CaCu3B2 (P6/mmm)

This crystal was derived from CaCo3B2 (P6/mmm; itself a constructed crystal) by replacing Co by Cu.

We optimised the atoms and lattice with plane-wave r2SCAN in our DFT code, keeping the symmetry. For comparison we relaxed it with PBEsol (our DFT code).

Computing times, on virtual CPUs of a shared AMD EPYC server
Method | k-points | One run
r2SCAN (our DFT code) | 8×8×13 | 32 s on 1 CPU
PBEsol (our DFT code) | 8×8×13 | 24 s on 1 CPU
SCAN (VASP) | 8×8×13 | not given
MS-PBEl (VASP) | 8×8×13 | not given
HSE06 (our DFT code) | 7×7×11 | 39 s on 4 CPUs
One run is the wall time to compute the 6-atom cell from scratch, at fixed geometry with those k-points, plus any analysis of its bands, orbitals and charges, which differs between methods.

A machine-learned potential finds that this structure, once disturbed, distorts and gains at least 65 meV per atom. The plasma energy is the unscreened one, from the bands' slopes on the Fermi surface, which was sampled on a fine grid of its own, and not on the k-mesh. It is not the plasmon's energy, which is shifted by transitions between bands. Among metals that have been measured, Drude fits to optical data mostly come within 10% of such values for simple and noble metals. They are up to about 40% lower for transition metals and their compounds, and lower still for strongly correlated ones. The mean over directions is a root mean square. The product ρλ of resistivity and mean free path follows from the Fermi surface alone, which was sampled on a fine grid of its own, and not on the k-mesh. It assumes one mean free path λ for all electrons, and gives neither ρ nor λ by itself. The smaller it is, the less resistivity a thin film's or wire's surfaces add. As a guide to real films it is rough: among metals that have been measured, fits to resistivity against thickness match it for some, and are larger for most, at times tenfold. The mean over directions is a harmonic one.

{"space_group": "P6/mmm (No. 191)", "abc_angstrom": [5.149, 5.149, 3.116], "angles": [90, 90, 120], "sites": [["B", "2c", 0.3333, 0.6667, 0], ["Ca", "1a", 0, 0, 0], ["Cu", "3g", 0, 0.5, 0.5]]}

Formation energy (eV/atom): r2SCAN gives 0.145, PBEsol gives 0.121
Volume per atom (Å³): r2SCAN gives 11.92, PBEsol gives 11.70
Drude plasma energy (mean over directions), in eV: r2SCAN gives 6.21, PBEsol gives 6.07
Resistivity times mean free path, ρλ (mean over directions), in 10⁻¹⁶ Ω m²: r2SCAN gives 8.16, PBEsol gives 8.07

It has no band gap in r2SCAN. It has none in HSE06 either.

At 0 K, PBEsol finds no imaginary vibration at the zone centre. In r2SCAN it is unstable against its elements.